Ca4P2IBr (P2/m)

This crystal was modelled from Sr4P2ClBr (P2/m; itself a constructed crystal) by replacing Sr by Ba, then replacing Cl by I, then replacing Ba by Ca.

Method
We optimised the atoms and lattice with plane-wave r2SCAN in our DFT code, keeping the symmetry. For comparison we relaxed it with the hybrid HSE06 (our DFT code) and PBEsol (GPAW).

Computing times, on virtual CPUs of a shared AMD EPYC server
Method | k-points | One run
r2SCAN (our DFT code) | 3×5×3 | 29 s on 1 CPU
r2SCAN (VASP) | 3×5×3 | not given
PBEsol (GPAW) | 3×5×3 | not given
MN15-L (VASP) | 3×5×3 | not given
LAK (VASP) | 3×5×3 | not given
LC-ωPBE (our DFT code) | 2×4×2 | 68 s on 1 CPU
HSE06 (our DFT code) | 2×4×2 | 44 s on 1 CPU
One run is the wall time to compute the 8-atom cell from scratch, at fixed geometry with those k-points, plus any analysis of its bands, orbitals and charges, which differs between methods. Semilocal runs correct the energies, forces and stresses of LC-ωPBE (our DFT code) and HSE06 (our DFT code) for a coarse k-mesh, and a single run's time leaves them out.

Spin-orbit coupling is left out of the properties listed below, though the crystal holds I. The formation energy's elemental references include the Br2 molecule, the I2 molecule and orthorhombic P. The HSE06 k-mesh is coarse, which can put its gap about 0.1 eV off.

Structure
The crystal is monoclinic (P2/m). Its primitive cell in JSON:
{"lattice_angstrom": [[7.3838, 0.0, -0.0013], [0.0, 4.2664, 0.0], [-2.4661, 0.0, 7.2409]], "species": ["P", "P", "I", "Br", "Ca", "Ca", "Ca", "Ca"], "fractional": [[0.0, 0.0, 0.0], [0.5, 0.5, 0.0], [0.5, 0.0, 0.5], [0.0, 0.5, 0.5], [0.2648, 0.0, 0.8027], [0.7352, 0.0, 0.1973], [0.229, 0.5, 0.1943], [0.771, 0.5, 0.8057]]}

Properties
Method | Band gap (eV) | Formation energy (eV/atom) | Volume per atom (Å³) | Bulk modulus (GPa)
r2SCAN | 1.93 | −1.769 | 28.51 | n/a
HSE06 | 2.41 | −1.642 | 28.71 | n/a
PBEsol | 1.45 | −1.572 | 27.59 | 37

In r2SCAN the gap is direct; the valence edge is mainly P p; the conduction edge is mainly Ca d. LC-ωPBE typically makes a semiconductor's gap 4.5 eV too wide. The hybrid LC-ωPBE in our DFT code disagrees on the band gap, giving 6.97 eV.

Stability
At 0 K, r2SCAN finds no imaginary vibration at the zone centre.